Relaxed structures: P6222 NbSi2(0001) on P-6m2 InSe(0001)

3 cells of NbSi2(0001) on 4 of InSe(0001), with [01-10] along [11-20]; the film is strained by −2.8% and −2.8% in the plane and +1.3% along its normal. The learned potential PET-MAD placed the film on the substrate, for up to three pairs of terminations. DFT then relaxed up to 6 Å on each side of the interface, with the rest of the substrate held and the rest of the film rigid, and the same atoms of each slab alone.

The interface (32 In, 18 Nb, 32 Se and 36 Si atoms), relaxed in r2SCAN+rVV10:
118
Lattice="8.0519 0 0 -4.026 6.9732 0 0 0 57.6" pbc="T T F"
Se 0.005 0.007 6.589
Se 4.031 0.007 6.589
Se -2.008 3.493 6.589
Se 2.018 3.493 6.589
In 0.005 2.331 7.86
In 4.031 2.331 7.86
In -2.008 5.817 7.86
In 2.018 5.817 7.86
In 0 2.324 10.65
In 4.026 2.324 10.65
In -2.013 5.811 10.65
In 2.013 5.811 10.65
Se 0 0 11.918
Se 4.026 0 11.918
Se -2.013 3.487 11.918
Se 2.013 3.487 11.918
Se 2.013 1.162 15.039
Se 6.039 1.162 15.039
Se 0 4.649 15.039
Se 4.026 4.649 15.039
In 0 0 16.307
In 4.026 0 16.307
In -2.013 3.487 16.307
In 2.013 3.487 16.307
In 0 0 19.095
In 4.026 0 19.095
In -2.013 3.487 19.095
In 2.013 3.487 19.095
Se 2.013 1.162 20.363
Se 6.039 1.162 20.363
Se 0 4.649 20.363
Se 4.026 4.649 20.363
Se 0 0 23.485
Se 4.026 0 23.485
Se -2.013 3.487 23.485
Se 2.013 3.487 23.485
In 0 2.324 24.752
In 4.026 2.324 24.752
In -2.013 5.811 24.752
In 2.013 5.811 24.752
In 0 2.324 27.54
In 4.026 2.324 27.54
In -2.013 5.811 27.54
In 2.013 5.811 27.54
Se 0 0 28.808
Se 4.026 0 28.808
Se -2.013 3.487 28.808
Se 2.013 3.487 28.808
Se 2.013 1.162 31.93
Se 6.039 1.162 31.93
Se 0 4.649 31.93
Se 4.026 4.649 31.93
In -0.001 0.014 33.232
In 4.026 0.009 33.188
In 1.997 3.492 33.153
In 6.03 3.47 33.189
In 1.885 3.615 35.933
In 6.001 3.14 35.982
In -3.616 6.807 36.021
In 0.028 6.892 35.999
Se 4.029 4.449 37.219
Se 6.269 0.75 37.304
Se 2.267 1.425 37.322
Se -0.266 4.574 37.331
Si 4.138 4.679 39.849
Nb 2.691 2.183 39.926
Nb 6.715 0.045 39.989
Nb -1.185 4.616 40.015
Si -2.676 6.884 40.05
Si 0.027 2.241 40.105
Si 5.355 2.43 40.11
Si 1.554 4.623 40.075
Si 0.051 6.87 40.166
Si 2.103 1.091 42.223
Si 3.37 3.469 42.208
Nb 4.745 1.146 42.312
Si 7.378 1.149 42.252
Si -1.91 3.444 42.253
Nb 0.738 3.45 42.285
Nb -3.307 5.758 42.296
Si -0.666 5.789 42.267
Si 2.129 5.77 42.251
Nb 0.725 1.127 44.476
Si 3.37 1.072 44.478
Si 6.125 1.18 44.488
Si -0.646 3.397 44.475
Nb 4.751 3.447 44.484
Si 2.106 3.499 44.473
Si 3.38 5.718 44.479
Si -1.934 5.828 44.483
Nb 0.727 5.774 44.474
Si -0.001 2.28 46.694
Nb 2.737 2.287 46.692
Si 5.478 2.295 46.69
Nb -1.289 4.612 46.692
Si 1.451 4.62 46.69
Si 4.025 4.604 46.694
Si -2.575 6.944 46.69
Si -0.001 6.929 46.694
Nb 2.737 6.936 46.692
Si 2.091 1.076 48.904
Nb 4.75 1.128 48.883
Si -0.642 1.179 48.905
Si -1.935 3.4 48.904
Nb 0.724 3.453 48.883
Si 3.384 3.503 48.905
Si 2.091 5.725 48.904
Nb -3.302 5.777 48.883
Si -0.642 5.827 48.905
Nb 0.728 1.129 51.076
Si 3.372 1.138 51.124
Si 6.129 1.124 51.119
Si 2.103 3.449 51.119
Si -0.654 3.462 51.124
Nb 4.753 3.453 51.076
Si -1.923 5.773 51.119
Nb 0.728 5.778 51.076
Si 3.372 5.786 51.124

The strained slab of P6222 NbSi2(0001) alone (18 Nb and 36 Si atoms), relaxed in r2SCAN+rVV10:
54
Lattice="8.0519 0 0 -4.026 6.9732 0 0 0 25.6" pbc="T T F"
Si 0.034 2.256 7.233
Si 5.381 2.277 7.232
Si 1.355 4.602 7.233
Si 4.06 4.581 7.233
Si -2.671 6.927 7.232
Si 0.034 6.905 7.233
Nb 2.707 2.267 7.275
Nb -1.319 4.591 7.275
Nb 2.707 6.916 7.275
Si 2.08 1.075 9.455
Nb 4.72 1.105 9.496
Si 7.36 1.135 9.454
Si -1.946 3.4 9.454
Nb 0.694 3.43 9.496
Si 3.334 3.46 9.455
Si 2.08 5.724 9.455
Si -0.692 5.784 9.454
Nb 4.72 5.754 9.496
Nb 0.694 1.106 11.688
Si 3.345 1.058 11.684
Si 6.094 1.153 11.684
Si -0.68 3.383 11.684
Nb 4.72 3.43 11.688
Si 2.068 3.477 11.684
Si 3.345 5.707 11.684
Si -1.958 5.802 11.684
Nb 0.694 5.755 11.688
Si -0.032 2.26 13.904
Nb 2.706 2.268 13.902
Si 5.446 2.276 13.9
Nb -1.32 4.592 13.902
Si 1.42 4.6 13.9
Si 3.994 4.585 13.904
Si -2.606 6.924 13.9
Si -0.032 6.909 13.904
Nb 2.706 6.916 13.902
Si 2.06 1.056 16.114
Nb 4.719 1.109 16.093
Si 7.379 1.159 16.115
Nb 0.693 3.433 16.093
Si 6.086 3.381 16.114
Si 3.353 3.484 16.115
Si 2.06 5.705 16.114
Si -0.673 5.808 16.115
Nb 4.719 5.758 16.093
Nb 0.696 1.109 18.286
Si 3.341 1.118 18.334
Si 6.098 1.105 18.329
Si -0.685 3.443 18.334
Si 2.072 3.429 18.329
Nb 4.722 3.434 18.286
Si -1.954 5.753 18.329
Nb 0.697 5.758 18.286
Si 3.341 5.767 18.334
